Computed properties of Cs2HfF4Cl2 (P4/mmm)

This crystal was modelled from Cs2ZrF4Br2 (P4/mmm; itself a randomly generated crystal) by replacing Br by Cl, then replacing Zr by Hf.

Method
We optimised the atoms and lattice with plane-wave PBE, keeping the symmetry. For comparison we relaxed it with the machine-learned potential PET-MAD-S 1.6 and r2SCAN.

Computing times, on virtual CPUs of a shared Intel Xeon (Granite Rapids) server
Method | k-points | One run
PBE | 7×7×3 | 44 s on 1 CPU
r2SCAN | 7×7×3 | 32 s on 1 CPU
PET-MAD-S 1.6 | n/a | under 1 s on 1 CPU
One run is the wall time to compute the 9-atom cell from scratch, at fixed geometry with those k-points, plus any analysis of its bands, orbitals and charges, which differs between methods.

A machine-learned potential finds that this structure, once disturbed, distorts and gains at least 187 meV per atom. The density of states is a broadened average over interpolated bands, and can be 20% or more from the value at the Fermi level itself.

Structure
The crystal is tetragonal (P4/mmm). Its primitive cell in POSCAR format:
Cs2HfF4Cl2
1.0
0 4.4204 0
0 0 4.4204
12.8229 0 0
F Cl Hf Cs
4 2 1 2
Direct
0 0.5 0.5
0 0 0.3473
0 0 0.6527
0.5 0 0.5
0.5 0 0
0 0.5 0
0 0 0.5
0.5 0.5 0.1789
0.5 0.5 0.8211

Stability
At 0 K, PBE finds it unstable, with imaginary vibration at the zone centre (down to 52i cm⁻¹).

Properties
Property | Method and value
Formation energy (eV/atom) | PBE gives −2.563, PET-MAD-S 1.6 gives −2.781, r2SCAN gives −2.785
Volume per atom (Å³) | PBE gives 27.84, PET-MAD-S 1.6 gives 27.62, r2SCAN gives 25.51
Density of states at E_F (states/eV per atom) | PBE gives 0.37, r2SCAN gives 0.35
Highest phonon at Γ (cm⁻¹) | PBE gives 569, PET-MAD-S 1.6 gives 600

It has no band gap in PBE, and the states at the Fermi level are mainly Cl p and Hf d. With 10×10×4 k-points in place of 7×7×3, PBE gives a density of states at E_F of 0.33 states/eV per atom.